Relaxed point defects in Ga2S3 (Cc)

Each is one defect in a periodic cell, named by the atoms that it adds and removes. Nearby atoms may have rearranged, and its site needn't be the most stable one. Unless it was free, the lattice is the bulk crystal's, which may come from another functional.

One S vacancy (Ga20S29, charge +2), relaxed in r2SCAN+rVV10:
49
Lattice="-8.4162 0 6.0068 7.5064 5.5768 6.0069 -7.5064 5.5768 -6.0069" pbc="T T T"
S -7.275 6.438 -3.703
Ga -8.519 4.526 -2.991
S -5.229 6.508 -0.885
S -11.592 6.551 -0.835
S -5.214 2.872 -0.683
S -8.306 4.659 -0.688
S -1.923 4.69 -0.692
S -2.027 8.392 -0.683
Ga -2.996 2.76 -0.071
Ga -3.203 6.503 -0.012
Ga -6.189 8.266 -0.01
Ga -9.584 6.44 0.061
S -3.163 2.82 2.247
S -12.612 4.705 2.164
S -6.297 4.662 2.173
S -3.033 10.24 2.169
S -9.43 2.729 2.34
S -9.271 6.407 2.325
S -2.963 6.485 2.289
S 0.153 8.254 2.323
S -6.235 8.352 2.297
Ga -10.577 4.621 3.01
Ga -4.277 4.744 3.015
Ga -10.297 8.324 3.03
Ga -4.021 8.442 2.987
Ga 2.325 8.516 3.029
Ga -7.231 2.867 3.052
Ga -1.269 2.237 3.201
Ga 2.948 4.776 3.232
S -7.309 6.482 5.225
S -0.914 6.497 5.189
S 5.434 6.487 5.191
S -0.942 2.82 5.338
S -3.967 4.721 5.297
S -4.081 8.436 5.301
S -7.166 10.261 5.293
S -7.274 2.844 5.39
S 2.333 4.716 5.36
Ga -5.235 6.543 5.922
Ga -8.427 0.914 5.96
Ga -5.035 2.795 5.99
Ga 1.104 6.602 6.037
Ga -8.226 8.329 6.008
Ga -1.881 8.301 6.028
S -1.945 4.581 8.154
S -4.911 6.65 8.243
S -5.076 2.774 8.347
S 1.346 6.505 8.335
Ga 0.1 4.667 8.986

One S vacancy (Ga20S29, charge -2), relaxed in r2SCAN+rVV10:
49
Lattice="-8.4162 0 6.0068 7.5064 5.5768 6.0069 -7.5064 5.5768 -6.0069" pbc="T T T"
S -7.305 6.463 -3.686
Ga -8.471 4.642 -3.027
S -11.539 6.497 -0.808
S -5.238 6.516 -0.761
S -5.229 2.792 -0.714
S -1.961 4.641 -0.658
S -8.281 4.663 -0.708
S -2.006 8.342 -0.671
Ga -9.487 6.529 0.01
Ga -3.191 6.48 0.013
Ga -6.189 8.377 -0.007
Ga -0.019 0.892 0.075
Ga -3.064 2.706 0.074
S -3.006 10.152 2.143
S -6.321 4.653 2.237
S -3.199 2.673 2.33
S -9.407 2.76 2.336
S -12.621 4.74 2.268
S -9.303 6.447 2.344
S -2.962 6.407 2.319
S -6.202 8.338 2.333
S 0.188 8.278 2.33
Ga 1.669 4.846 2.625
Ga -0.735 3.274 2.853
Ga -10.563 4.649 3.028
Ga -4.25 4.57 2.985
Ga -10.449 8.368 3.002
Ga -3.99 8.384 3.002
Ga 2.441 8.399 2.958
Ga -7.21 2.819 3.064
S 2.331 4.677 5.211
S -0.914 6.487 5.236
S 5.473 6.538 5.181
S -4 4.66 5.292
S -7.22 6.476 5.253
S -4.034 8.417 5.301
S -7.183 10.227 5.324
S -7.226 2.765 5.385
S -0.865 2.791 5.364
Ga 1.169 6.445 5.993
Ga -8.217 8.278 6.03
Ga -1.834 8.33 6.021
Ga -4.991 2.698 6.097
Ga -5.155 6.526 6.066
S -1.944 4.613 8.247
S -5.105 2.804 8.345
S 1.333 6.456 8.327
S -4.788 6.607 8.29
Ga 0.108 4.62 9.024

One S vacancy (Ga20S29, charge +1, atomic moments summing to 0.7 μB), loosely relaxed in r2SCAN+rVV10:
49
Lattice="-8.4162 0 6.0068 7.5064 5.5768 6.0069 -7.5064 5.5768 -6.0069" pbc="T T T"
S -7.524 6.525 -3.591
Ga -8.495 4.487 -2.999
S -11.236 6.61 -1.061
S -5.257 6.532 -0.853
S -5.271 2.863 -0.752
S -8.236 4.551 -0.689
S -1.946 4.683 -0.7
S -2.021 8.354 -0.737
Ga -3.084 2.795 -0.113
Ga -6.162 8.381 -0.075
Ga -3.226 6.507 -0.026
Ga -0.031 0.938 0.071
Ga -9.341 6.374 0.159
S -3.331 2.94 2.144
S -3.003 10.244 2.129
S -6.391 4.705 2.182
S -12.665 4.795 2.204
S -9.455 2.694 2.348
S -3.006 6.534 2.276
S 0.135 8.218 2.297
S -6.263 8.398 2.286
S -9.219 6.301 2.397
Ga -10.628 4.567 3.003
Ga -4.361 4.828 2.985
Ga -10.343 8.176 2.954
Ga -4.061 8.494 2.975
Ga 2.322 8.506 2.952
Ga -7.254 2.874 3.06
Ga -1.882 1.93 3.46
Ga 3.959 4.93 3.526
S -3.982 4.741 5.246
S -7.303 6.492 5.173
S -0.953 6.455 5.207
S 5.434 6.536 5.187
S 2.296 4.752 5.294
S -4.094 8.468 5.28
S -7.214 10.283 5.334
S -7.183 2.775 5.397
S -0.937 2.778 5.412
Ga -5.246 6.555 5.928
Ga -4.909 2.755 5.991
Ga 1.102 6.539 5.992
Ga -8.238 8.306 5.991
Ga -1.911 8.257 6.028
S -1.995 4.543 8.23
S -4.946 6.716 8.171
S -5.004 2.794 8.265
S 1.307 6.529 8.331
Ga 0.091 4.702 9.012

One Ga vacancy (Ga19S30, charge -3), relaxed in r2SCAN+rVV10:
49
Lattice="-8.4162 0 6.0068 7.5064 5.5768 6.0069 -7.5064 5.5768 -6.0069" pbc="T T T"
S -7.293 6.454 -3.776
Ga -8.473 4.734 -3.063
S -11.594 6.534 -0.79
S -5.212 6.56 -0.843
S -5.3 2.875 -0.662
S -8.348 4.685 -0.707
S -1.979 4.678 -0.663
S -1.999 8.398 -0.684
Ga -3.008 2.613 -0.032
Ga -9.554 6.517 0.005
Ga -3.171 6.524 -0.016
Ga -6.192 8.345 0.016
S -12.597 4.598 2.207
S -6.221 4.611 2.16
S -3.05 10.196 2.18
S -3.026 2.786 2.32
S 0.109 4.628 2.284
S -9.352 6.451 2.317
S -2.965 6.481 2.298
S -6.214 8.333 2.32
S 0.144 8.347 2.296
S -9.377 2.758 2.352
Ga -0.78 2.698 2.968
Ga -4.187 4.636 2.997
Ga 2.177 4.644 3.017
Ga -10.391 8.413 3.023
Ga -4.016 8.418 3.024
Ga 2.331 8.386 3.048
Ga -10.568 4.605 3.056
Ga -7.16 2.849 3.151
S 5.402 6.534 5.095
S -7.327 6.464 5.232
S -0.926 6.533 5.203
S -0.889 2.813 5.325
S -3.978 4.698 5.3
S 2.389 4.702 5.329
S -4.078 8.379 5.337
S -7.18 10.284 5.319
S -7.28 2.73 5.354
Ga -5.151 2.768 5.953
Ga -5.272 6.485 5.993
Ga 1.128 6.532 6.02
Ga -8.137 8.405 5.958
Ga -1.864 8.342 6.057
S -1.87 4.571 8.144
S -5.078 2.782 8.306
S -5.001 6.465 8.301
S 1.332 6.466 8.306
Ga 0.118 4.644 9.134

One Ga vacancy (Ga19S30, charge -2, atomic moments summing to 0.6 μB), relaxed in r2SCAN+rVV10:
49
Lattice="-8.4162 0 6.0068 7.5064 5.5768 6.0069 -7.5064 5.5768 -6.0069" pbc="T T T"
S -7.539 6.475 -4.021
Ga -8.548 4.71 -3.076
S -5.217 6.532 -0.885
S -11.574 6.53 -0.801
S -5.178 2.79 -0.681
S -8.332 4.689 -0.733
S -1.971 4.667 -0.687
S -1.985 8.368 -0.691
S -1.79 0.945 -0.476
Ga -9.541 6.522 -0.001
Ga -3.183 6.51 -0.032
Ga -6.169 8.315 0.005
Ga -2.971 2.671 0.066
S -6.243 4.621 2.115
S -12.631 4.643 2.195
S -3.125 10.182 2.197
S -9.386 2.768 2.345
S 0.088 4.628 2.258
S -9.357 6.458 2.312
S -2.987 6.484 2.284
S -6.254 8.313 2.299
S 0.132 8.364 2.29
S -3.078 2.81 2.368
Ga -0.827 2.738 2.981
Ga -10.586 4.625 3.017
Ga 2.15 4.616 3.004
Ga -4.235 4.682 3.001
Ga -10.411 8.415 3.015
Ga -4.065 8.397 3.031
Ga 2.317 8.416 3.016
Ga -7.154 2.864 3.138
S -0.886 6.54 5.178
S -7.237 2.788 5.337
S -0.865 2.813 5.314
S -3.937 4.712 5.297
S 2.388 4.687 5.315
S -7.275 6.436 5.271
S -4.063 8.38 5.348
S -7.146 10.258 5.309
Ga -5.113 2.774 5.935
Ga -8.114 8.383 5.941
Ga -5.217 6.484 6.022
Ga 1.142 6.507 6.042
Ga -1.846 8.331 6.039
S -1.913 4.613 8.182
S -5.097 2.764 8.287
S -5.027 6.464 8.347
S 1.323 6.458 8.319
Ga 0.1 4.637 9.128

One interstitial S atom (Ga20S31, charge -2), loosely relaxed in r2SCAN+rVV10:
51
Lattice="-8.4162 0 6.0068 7.5064 5.5768 6.0069 -7.5064 5.5768 -6.0069" pbc="T T T"
S -7.281 6.448 -3.706
Ga -8.541 4.616 -3.06
S -3.956 5.327 -2.569
S -8.301 4.692 -0.766
S -11.64 6.455 -0.771
S -2.133 8.257 -0.794
S -5.138 2.84 -0.696
S -5.649 6.571 -0.58
S -1.552 4.568 -0.528
Ga -3.373 6.244 -0.513
Ga -0.034 0.941 0
Ga -2.882 2.798 -0.013
Ga -9.579 6.467 -0.008
Ga 0.051 8.273 0.04
Ga -6.428 8.436 0.125
S -3.049 6.34 1.929
S -2.991 10.216 1.944
S -6.284 4.553 2.128
S -9.419 2.717 2.242
S -3.093 2.722 2.31
S 0.122 4.543 2.282
S -9.159 6.459 2.252
S 0.027 8.252 2.365
S -6.243 8.375 2.396
Ga -3.905 8.323 2.632
Ga -10.364 8.323 2.938
Ga -7.218 2.772 3.002
Ga -0.905 2.763 3.049
Ga -4.238 4.671 2.98
Ga 2.334 8.238 3.013
Ga 2.163 4.444 3.067
Ga -10.325 4.625 3.16
S -3.795 8.23 4.871
S -0.77 6.476 5.21
S 5.452 6.509 5.157
S -7.229 2.772 5.305
S -1.101 2.882 5.337
S -4.11 4.794 5.261
S -7.238 6.557 5.261
S -7.322 10.239 5.304
S 2.37 4.6 5.382
Ga -4.986 2.809 5.939
Ga -1.784 8.305 5.908
Ga 1.265 6.515 6.03
Ga -5.287 6.964 6.244
S -5.11 9.062 7.253
S -1.94 4.594 8.13
S -5.07 2.653 8.245
S 1.381 6.427 8.349
S -5.042 6.206 8.47
Ga 0.068 4.651 9.03

One interstitial S atom (Ga20S31, charge -1, atomic moments summing to 0.6 μB), loosely relaxed in r2SCAN+rVV10:
51
Lattice="-8.4162 0 6.0068 7.5064 5.5768 6.0069 -7.5064 5.5768 -6.0069" pbc="T T T"
S -7.28 6.425 -3.722
Ga -8.546 4.607 -3.046
S -4.027 5.277 -2.795
S -5.171 2.816 -0.752
S -11.625 6.447 -0.775
S -2.081 8.307 -0.763
S -8.31 4.675 -0.747
S -5.468 6.539 -0.65
S -1.683 4.624 -0.527
Ga -3.266 6.349 -0.268
Ga -0.034 0.925 -0.017
Ga -2.947 2.769 -0.024
Ga -9.565 6.474 -0.001
Ga -6.317 8.398 0.096
S -6.271 4.57 2.132
S -3.003 6.385 2.099
S -3.041 10.206 2.052
S 0.125 4.552 2.238
S -3.084 2.712 2.302
S -9.434 2.751 2.29
S -9.154 6.491 2.267
S 0.018 8.239 2.334
S -6.255 8.361 2.374
Ga -3.962 8.34 2.786
Ga 2.294 8.194 2.948
Ga -7.219 2.783 2.995
Ga -0.879 2.761 3.018
Ga 2.17 4.483 3.026
Ga -4.228 4.637 2.967
Ga -10.365 8.349 2.952
Ga -10.349 4.693 3.149
S -3.922 8.249 5.056
S -7.264 6.537 5.214
S -0.842 6.486 5.195
S 5.444 6.505 5.154
S -7.252 2.787 5.307
S -0.998 2.834 5.315
S 2.383 4.632 5.34
S -4.046 4.695 5.267
S -7.279 10.254 5.259
Ga -5.03 2.742 5.987
Ga 1.207 6.508 5.994
Ga -8.292 8.305 6.032
Ga -1.818 8.306 5.968
Ga -5.238 6.614 6.085
S -5.119 9.3 7.37
S -1.959 4.61 8.113
S -5.08 2.66 8.292
S 1.37 6.443 8.308
S -5.01 6.244 8.364
Ga 0.06 4.663 8.981

One interstitial Ga atom (Ga21S30, charge +3), relaxed in r2SCAN+rVV10:
51
Lattice="-8.4162 0 6.0068 7.5064 5.5768 6.0069 -7.5064 5.5768 -6.0069" pbc="T T T"
S -7.305 6.464 -3.666
Ga -8.571 4.643 -3.012
S -11.584 6.515 -0.811
S -5.285 6.482 -0.815
S -5.256 2.822 -0.657
S -8.272 4.669 -0.702
S -1.989 4.667 -0.651
S -2.074 8.389 -0.638
Ga -3.047 2.707 0.044
Ga -9.427 6.486 0.045
Ga -3.253 6.495 0.019
Ga -6.222 8.306 -0.008
Ga -0.095 1.008 0.078
Ga -12.607 4.695 0.102
Ga 0.086 8.158 0.072
S -6.308 4.622 2.186
S 0.09 4.627 2.188
S -3.127 10.273 2.234
S -9.335 6.472 2.331
S -2.988 6.462 2.33
S -6.281 8.288 2.316
S -9.463 2.71 2.359
S -3.095 2.743 2.359
S -12.671 4.655 2.373
S 0.076 8.292 2.354
Ga -4.059 8.407 2.893
Ga -7.22 2.806 3.028
Ga -0.884 2.839 3.027
Ga -4.264 4.639 2.996
Ga 2.107 4.597 3.05
Ga -10.465 4.629 3.08
Ga 2.248 8.259 3.075
Ga -10.416 8.411 3.055
S -7.293 6.495 5.104
S -0.952 6.496 5.2
S 5.424 6.5 5.181
S -7.286 2.807 5.345
S -0.952 2.846 5.347
S -3.995 4.657 5.324
S 2.369 4.662 5.334
S -4.061 8.334 5.323
S -7.28 10.225 5.302
Ga 1.105 6.479 5.999
Ga -5.129 2.816 6.099
Ga -5.337 6.383 6.067
Ga -1.761 8.327 6.079
S -1.99 4.662 8.247
S -5.021 6.429 8.334
S 1.354 6.456 8.315
S -5.123 2.704 8.375
Ga 0.102 4.629 8.878

One interstitial Ga atom (Ga21S30, charge +1), relaxed in r2SCAN+rVV10:
51
Lattice="-8.4162 0 6.0068 7.5064 5.5768 6.0069 -7.5064 5.5768 -6.0069" pbc="T T T"
S -7.299 6.528 -3.725
Ga -8.565 4.737 -3.042
S -11.62 6.539 -0.821
S -5.244 6.547 -0.837
S -1.948 4.7 -0.696
S -8.285 4.824 -0.739
S -5.217 2.869 -0.626
S -2.093 8.436 -0.622
Ga -0.037 0.976 -0.018
Ga -2.99 2.748 -0.004
Ga -3.214 6.505 0.015
Ga -9.588 6.587 0.016
Ga -6.197 8.341 0.023
S -6.312 4.666 2.132
S -3.093 10.25 2.147
S -12.668 4.645 2.185
S 0.049 4.667 2.182
S -3.081 2.728 2.304
S -9.397 2.825 2.284
S -9.374 6.431 2.326
S -2.931 6.433 2.299
S -6.158 8.286 2.337
S 0.053 8.382 2.361
Ga -4.253 4.631 2.893
Ga -7.204 2.876 3.04
Ga -0.879 2.856 3.019
Ga -10.646 4.643 3.027
Ga 2.067 4.67 3.028
Ga -3.952 8.396 2.972
Ga -10.479 8.262 3.123
Ga 2.247 8.476 3.076
Ga -7.149 10.179 3.153
S 5.458 6.538 5.102
S -4.147 4.685 5.208
S -7.329 6.61 5.154
S -0.86 6.643 5.16
S -7.302 2.871 5.337
S -0.91 2.887 5.335
S 2.368 4.705 5.319
S -4.068 8.479 5.273
S -7.145 10.305 5.421
Ga -5.104 2.737 6.017
Ga 1.182 6.54 6.037
Ga -5.292 6.606 5.981
Ga -1.838 8.521 5.959
Ga -8.282 8.376 6.058
Ga -2.656 6.035 7.04
S -5.119 2.82 8.326
S -1.672 4.297 8.297
S -5.188 6.526 8.327
S 1.359 6.499 8.342

One interstitial Ga atom (Ga21S30, charge +2, atomic moments summing to 0.7 μB), relaxed in r2SCAN+rVV10:
51
Lattice="-8.4162 0 6.0068 7.5064 5.5768 6.0069 -7.5064 5.5768 -6.0069" pbc="T T T"
S -7.327 6.456 -3.675
Ga -8.591 4.637 -3.002
S -5.285 6.486 -0.811
S -8.328 4.678 -0.695
S -1.943 4.663 -0.654
S -5.264 2.796 -0.625
S -2.08 8.383 -0.649
Ga -3.036 2.728 0.027
Ga -9.479 6.535 0.012
Ga -3.239 6.473 -0.007
Ga -6.198 8.312 0.014
Ga -0.086 0.986 0.056
Ga -12.437 4.759 0.142
S -6.313 4.613 2.198
S 0.098 4.625 2.19
S -3.148 10.237 2.241
S -9.474 2.709 2.338
S -3.082 2.748 2.335
S -2.983 6.43 2.294
S -9.39 6.451 2.302
S -6.284 8.276 2.331
S 0.056 8.293 2.362
S -12.74 4.674 2.54
Ga -4.056 8.355 2.908
Ga -7.242 2.803 3.037
Ga -0.876 2.839 3.03
Ga -4.264 4.627 2.996
Ga -10.427 8.4 3.048
Ga -10.524 4.607 3.078
Ga 2.116 4.607 3.052
Ga 2.233 8.266 3.099
S -4.031 1.142 5.053
S -7.325 6.502 5.132
S -0.905 6.478 5.2
S 5.421 6.507 5.175
S -0.91 2.861 5.345
S -3.998 4.688 5.317
S 2.399 4.656 5.338
S -4.028 8.192 5.266
S -7.283 10.232 5.326
S -7.297 2.816 5.35
Ga -5.338 6.398 6.04
Ga 1.132 6.457 6.041
Ga -5.113 2.852 6.069
Ga -8.32 8.212 6.077
Ga -1.789 8.293 6.051
S -1.973 4.63 8.226
S -5.043 6.438 8.325
S -5.13 2.716 8.352
S 1.333 6.44 8.352
Ga 0.095 4.608 8.95

S in place of one Ga atom (Ga19S31, charge +3), loosely relaxed in r2SCAN+rVV10:
50
Lattice="-8.4162 0 6.0068 7.5064 5.5768 6.0069 -7.5064 5.5768 -6.0069" pbc="T T T"
S -7.32 6.584 -3.797
Ga -8.575 4.687 -2.946
S -11.537 6.595 -0.906
S -5.364 6.606 -0.837
S -5.24 2.857 -0.682
S -2.01 4.723 -0.71
S -8.293 4.796 -0.665
S -2.078 8.461 -0.728
Ga -3.019 2.767 -0.104
Ga -3.295 6.55 -0.036
Ga -9.622 6.505 0.146
Ga -6.171 8.356 0.224
S 0.044 4.392 2.075
S -6.055 4.522 2.053
S -12.652 4.593 2.138
S -3.063 10.253 2.162
S -9.38 2.691 2.33
S -2.884 2.791 2.299
S -2.873 6.502 2.252
S 0.104 8.424 2.326
S -9.302 6.306 2.395
S -6.099 8.234 2.494
S -0.837 2.775 2.909
Ga -7.168 2.842 2.983
Ga -10.635 4.53 3.007
Ga -10.416 8.179 3.029
Ga 2.312 8.393 3.024
Ga 2.188 4.545 3.056
Ga -4.136 4.777 3.072
Ga -3.877 8.427 3.091
S -0.915 6.569 5.137
S 5.403 6.483 5.163
S -7.25 2.891 5.277
S -3.995 4.749 5.341
S 2.321 4.678 5.33
S -7.347 6.489 5.304
S -7.232 10.289 5.267
S -4.052 8.451 5.378
Ga -8.442 1.012 5.828
Ga -5.041 2.775 5.965
Ga 1.116 6.546 5.972
Ga -5.26 6.573 6.02
Ga -8.291 8.346 6.025
Ga -1.838 8.366 6.035
S -1.041 3.148 6.069
S -1.663 4.22 7.792
S -5.089 2.698 8.284
S -5.099 6.409 8.334
S 1.407 6.475 8.274
Ga 0.356 4.597 9.005

S in place of one Ga atom (Ga19S31, charge +1), loosely relaxed in r2SCAN+rVV10:
50
Lattice="-8.4162 0 6.0068 7.5064 5.5768 6.0069 -7.5064 5.5768 -6.0069" pbc="T T T"
S -6.983 6.379 -3.748
Ga -8.476 4.687 -3.006
S -11.56 6.574 -0.862
S -5.284 2.89 -0.754
S -5.284 6.597 -0.803
S -1.997 4.703 -0.686
S -8.289 4.791 -0.69
S -2.063 8.48 -0.748
Ga -0.066 1.049 -0.036
Ga -3.218 6.547 -0.02
Ga -3.118 2.811 0.103
Ga -9.613 6.505 0.12
Ga -6.139 8.391 0.144
S -12.613 4.554 2.109
S -6.414 4.779 2.196
S -2.994 10.281 2.158
S -9.43 2.652 2.324
S -3.28 2.793 2.288
S 0.039 4.173 2.339
S -2.931 6.48 2.258
S 0.106 8.341 2.283
S -9.346 6.307 2.385
S -6.077 8.334 2.437
Ga -4.301 4.659 2.848
Ga -7.224 2.902 2.982
Ga 2.173 4.604 3.022
Ga -10.428 8.188 3.006
Ga -3.846 8.445 3.039
Ga 2.318 8.365 2.975
Ga -10.635 4.498 3.055
S -0.289 2.46 3.322
S -4.039 4.745 5.199
S -7.331 6.533 5.22
S -0.923 6.565 5.161
S 5.391 6.589 5.225
S -7.287 10.332 5.238
S -7.258 2.881 5.301
S 2.359 4.726 5.316
S -4.047 8.447 5.332
Ga -5.036 2.81 5.936
S -1.011 3.13 6.023
Ga -5.247 6.541 5.951
Ga 1.129 6.59 5.959
Ga -8.27 8.361 5.986
Ga -1.846 8.38 6.027
S -1.679 4.21 7.755
S -5.074 2.752 8.266
S -5.054 6.422 8.273
S 1.378 6.535 8.271
Ga 0.317 4.658 8.971

S in place of one Ga atom (Ga19S31, charge +2, atomic moments summing to 0.7 μB), loosely relaxed in r2SCAN+rVV10:
50
Lattice="-8.4162 0 6.0068 7.5064 5.5768 6.0069 -7.5064 5.5768 -6.0069" pbc="T T T"
S -7.088 6.451 -3.78
Ga -8.502 4.671 -2.978
S -11.555 6.57 -0.857
S -5.337 6.622 -0.836
S -5.28 2.89 -0.72
S -2.019 4.717 -0.683
S -8.285 4.788 -0.679
S -2.065 8.48 -0.747
Ga -3.264 6.564 -0.045
Ga -3.097 2.806 0.053
Ga -9.609 6.5 0.132
Ga -6.16 8.389 0.181
S -12.634 4.58 2.126
S -6.278 4.682 2.124
S 0.113 4.268 2.226
S -2.907 6.488 2.238
S -3.009 10.261 2.16
S -9.421 2.665 2.33
S -3.258 2.752 2.306
S 0.115 8.361 2.302
S -9.31 6.295 2.392
S -6.089 8.291 2.458
Ga -4.22 4.706 2.94
Ga -7.215 2.883 2.988
Ga -10.639 4.512 3.043
Ga -10.396 8.18 3.01
Ga 2.323 8.378 3
S -0.51 2.573 3.093
Ga 2.237 4.583 3.063
Ga -3.859 8.433 3.06
S -0.932 6.566 5.154
S 5.389 6.563 5.227
S -7.27 10.307 5.24
S -7.256 2.887 5.292
S -4.023 4.748 5.254
S 2.353 4.719 5.348
S -7.337 6.504 5.264
S -4.057 8.453 5.349
Ga -8.462 1.028 5.903
Ga -5.037 2.796 5.949
S -1.028 3.138 6.02
Ga -5.252 6.555 5.983
Ga 1.113 6.581 5.96
Ga -8.279 8.346 6.002
Ga -1.851 8.376 6.032
S -1.666 4.215 7.755
S -5.054 2.731 8.277
S -5.046 6.426 8.303
S 1.375 6.518 8.269
Ga 0.332 4.632 8.98

Ga in place of one S atom (Ga21S29, charge +1), relaxed in r2SCAN+rVV10:
50
Lattice="-8.4162 0 6.0068 7.5064 5.5768 6.0069 -7.5064 5.5768 -6.0069" pbc="T T T"
S -7.322 6.45 -3.682
Ga -8.552 4.631 -2.96
S -11.576 6.515 -0.813
S -5.282 6.544 -0.823
S -5.247 2.881 -0.677
S -8.322 4.695 -0.673
S -2.021 4.691 -0.704
S -2.031 8.375 -0.657
Ga -9.508 6.589 -0.052
Ga -6.215 8.401 -0.09
Ga -3.064 2.729 0.018
Ga -3.256 6.516 0.01
Ga -0.04 0.822 0.062
Ga 0.115 8.3 0.112
Ga 0.479 4.52 1.365
S -12.634 4.732 2.18
S -3.06 10.181 2.164
S -3.209 2.686 2.315
S -6.318 4.74 2.307
S -2.958 6.427 2.305
S -9.256 6.483 2.28
S -6.238 8.378 2.257
S -9.443 2.795 2.362
S 0.155 8.3 2.4
Ga -0.947 2.923 2.741
Ga 2.36 4.794 2.885
Ga -4.242 4.629 3.02
Ga -10.58 4.712 2.964
Ga -10.305 8.387 3.034
Ga -4.033 8.383 2.981
Ga 2.396 8.474 3.018
Ga -7.252 2.908 3.058
S -0.888 2.898 5.143
S 2.34 4.772 5.231
S -0.964 6.535 5.241
S 5.467 6.538 5.171
S -3.982 4.677 5.334
S -4.145 8.406 5.296
S -7.186 10.17 5.316
S -7.233 2.794 5.506
S -7.39 6.265 5.605
Ga 1.099 6.573 6.02
Ga -1.913 8.36 6.041
Ga -4.945 2.719 6.121
Ga -5.156 6.504 6.097
S -1.922 4.635 8.179
S -5.002 2.75 8.411
S 1.321 6.537 8.362
S -4.762 6.637 8.352
Ga 0.11 4.666 8.998

Ga in place of one S atom (Ga21S29, charge +3), relaxed in r2SCAN+rVV10:
50
Lattice="-8.4162 0 6.0068 7.5064 5.5768 6.0069 -7.5064 5.5768 -6.0069" pbc="T T T"
S -7.266 6.448 -3.649
Ga -8.515 4.534 -2.918
S -11.539 6.533 -0.852
S -5.196 6.506 -0.811
S -5.2 2.86 -0.653
S -8.276 4.676 -0.622
S -2.034 8.442 -0.633
S -1.856 4.698 -0.534
Ga -0.049 0.874 0.037
Ga -3.02 2.688 0.027
Ga -6.16 8.323 -0.017
Ga -9.562 6.456 0.119
Ga -3.199 6.59 0.089
Ga 0.406 4.788 0.666
S -6.296 4.726 2.227
S -3.011 10.25 2.201
S -3.162 2.815 2.319
S -12.556 4.711 2.324
S -6.212 8.393 2.306
S -9.421 2.741 2.378
S -9.316 6.523 2.399
S -2.927 6.515 2.368
S 0.192 8.274 2.356
Ga 2.018 4.693 2.759
Ga -7.195 2.859 2.947
Ga -10.48 4.662 3.042
Ga -4.261 4.764 3.047
Ga 2.414 8.436 3.047
Ga -4.019 8.475 3.033
Ga -10.438 8.469 3.056
Ga -1.251 2.263 3.276
S 2.202 4.705 5.071
S -7.244 6.505 5.241
S -0.949 6.535 5.201
S 5.455 6.504 5.171
S -3.948 4.712 5.324
S -7.145 10.271 5.327
S -7.219 2.809 5.367
S -0.933 2.831 5.404
S -4.102 8.497 5.356
Ga 1.103 6.546 5.991
Ga -5.088 6.572 6.041
Ga -4.937 2.745 6.06
Ga -1.882 8.336 6.056
Ga -8.267 8.406 6.065
S -1.952 4.656 8.178
S -5.156 2.764 8.331
S -4.989 6.479 8.32
S 1.376 6.488 8.309
Ga 0.09 4.681 8.993

Ga in place of one S atom (Ga21S29, charge +5), relaxed in r2SCAN+rVV10:
50
Lattice="-8.4162 0 6.0068 7.5064 5.5768 6.0069 -7.5064 5.5768 -6.0069" pbc="T T T"
Ga -4.746 6.483 -2.793
S -11.698 6.392 -0.861
S -5.232 2.889 -0.657
S -8.343 4.611 -0.674
S -1.913 4.665 -0.71
S -5.277 6.445 -0.651
S -2.084 8.431 -0.7
Ga -9.649 6.446 -0.089
Ga -6.265 8.463 0.017
Ga -3.019 2.786 0.062
Ga -3.027 6.504 0.088
S 0.148 4.575 1.957
S -12.574 4.645 2.115
S -6.364 4.711 2.102
S -9.29 6.481 2.22
S 0.177 8.328 2.242
S -3.147 10.156 2.18
S -9.49 2.673 2.343
S -6.322 8.266 2.288
S -3.145 2.802 2.39
S -3.035 6.46 2.356
Ga -7.226 2.85 2.879
Ga -10.387 4.65 3.003
Ga -4.376 4.681 3.006
Ga 2.048 4.794 3.044
Ga -10.246 8.416 3.012
Ga 2.31 8.342 3.089
Ga -4.16 8.382 3.051
Ga -1.179 3.474 3.237
Ga -1.31 9.7 3.195
S -7.346 6.505 5.126
S -0.931 6.502 5.103
S -7.342 2.86 5.213
S -7.154 10.275 5.235
S -4.072 4.656 5.308
S 2.374 4.712 5.285
Ga -8.481 0.928 5.387
S -0.943 2.806 5.357
S -4.164 8.368 5.368
S 5.317 6.375 5.531
Ga -5.112 2.679 5.795
Ga -8.255 8.342 5.919
Ga -5.334 6.48 6.008
Ga 1.087 6.558 5.986
Ga -1.965 8.215 6.036
S -5.065 2.847 8.246
S -1.961 4.712 8.205
S -4.997 6.485 8.324
S 1.38 6.491 8.256
Ga 0.133 4.652 8.904

Ga in place of one S atom (Ga21S29, charge -1), relaxed in r2SCAN+rVV10:
50
Lattice="-8.4162 0 6.0068 7.5064 5.5768 6.0069 -7.5064 5.5768 -6.0069" pbc="T T T"
S -7.376 6.649 -3.623
Ga -8.495 4.761 -2.975
S -5.222 6.588 -0.787
S -5.273 2.859 -0.696
S -8.369 4.725 -0.678
S -1.973 4.658 -0.668
S -11.819 6.352 -0.699
S -2.008 8.41 -0.729
Ga -3.077 2.766 0.038
Ga -3.192 6.522 -0.011
Ga -9.723 6.568 0.03
Ga -0.073 1.033 0.102
Ga -6.174 8.415 0.098
S 0.227 4.699 2.028
S -12.651 4.597 2.201
S -6.337 4.648 2.173
S -3.013 10.205 2.166
S -9.416 2.662 2.333
S -3.11 2.805 2.309
S -2.948 6.451 2.304
S 0.113 8.392 2.326
S -9.376 6.298 2.364
S -6.079 8.324 2.447
Ga -4.279 4.656 2.941
Ga -7.217 2.809 3.018
Ga -10.624 4.543 3.048
Ga 2.177 4.662 3.022
Ga -10.364 8.254 2.971
Ga 2.321 8.369 3.006
Ga -3.909 8.421 3.081
Ga -0.951 3.212 3.241
S -0.856 6.478 5.184
S -7.256 6.571 5.183
S 5.429 6.562 5.197
S -7.305 2.867 5.319
S -4.045 4.644 5.261
S 2.533 4.741 5.301
S -7.299 10.324 5.283
S -3.995 8.365 5.376
Ga -0.99 2.992 5.682
Ga -5.108 2.694 5.999
Ga -5.22 6.505 6.016
Ga 1.21 6.483 5.972
Ga -1.791 8.312 6.031
Ga -8.236 8.354 6.029
S -1.749 4.321 7.841
S -5.067 2.777 8.318
S -4.964 6.469 8.309
S 1.373 6.462 8.294
Ga 0.201 4.597 8.988
